Relaxed structures from a DFT study of the gas-phase reaction Mo(MeCp)(CO)2(NO) + C6H5OH → Mo(OC6H5)(CO)2(NO) + MeCpH; second reactant: a molecular model of a phenolic hydroxyl, surface modeled: an oxidised carbon mask, or a resist, MeCpH: 1-methylcyclopentadiene

They can include metastable forms and fragments. Learned potentials proposed many of the starting structures.

A free molecule (8 C, 5 H, 1 Mo, 1 N and 4 O atoms, singlet), relaxed in ωB97X-D3(BJ):
19
pbc="F F F"
Mo -1.377 -0.944 -0.101
C -2.796 -1.901 -1.133
O -3.63 -2.426 -1.709
C -1.968 0.747 -0.904
O -2.3 1.738 -1.373
N -2.531 -0.628 1.221
O -3.231 -0.507 2.145
O 0.278 -1.904 -0.843
C 0.97 -0.865 -0.359
C 0.822 -0.541 1.013
H 0.448 -1.308 1.703
C 1.333 0.679 1.515
H 1.21 0.913 2.576
C 2.003 1.547 0.677
H 2.401 2.49 1.06
C 2.185 1.206 -0.683
H 2.725 1.894 -1.34
C 1.675 0.034 -1.204
H 1.782 -0.225 -2.26

The reactants' complex (14 C, 13 H, 1 Mo, 1 N and 4 O atoms, singlet), relaxed in ωB97X-D3(BJ):
33
pbc="F F F"
Mo 0.92 -1.262 -1.223
C 1.609 -0.683 2.058
H 1.958 -1.711 2.231
H 0.534 -0.64 2.283
H 2.133 -0.021 2.766
C 1.891 -0.249 0.647
C 2.941 -0.732 -0.192
H 3.675 -1.49 0.081
C 2.907 0.006 -1.422
H 3.589 -0.117 -2.263
C 1.835 0.926 -1.344
H 1.533 1.625 -2.124
C 1.198 0.77 -0.078
H 0.342 1.339 0.284
C -0.391 -0.816 -2.66
O -1.171 -0.523 -3.447
C 1.631 -2.794 -2.295
O 2.066 -3.679 -2.877
N -0.282 -2.281 -0.405
O -1.088 -2.908 0.185
O -1.995 -0.901 2.145
H -2.012 -1.678 1.564
C -2.092 0.234 1.394
C -1.81 1.452 2.025
H -1.54 1.446 3.084
C -1.871 2.64 1.297
H -1.647 3.587 1.796
C -2.208 2.627 -0.06
H -2.252 3.56 -0.627
C -2.5 1.41 -0.679
H -2.772 1.383 -1.738
C -2.449 0.215 0.041
H -2.681 -0.736 -0.446
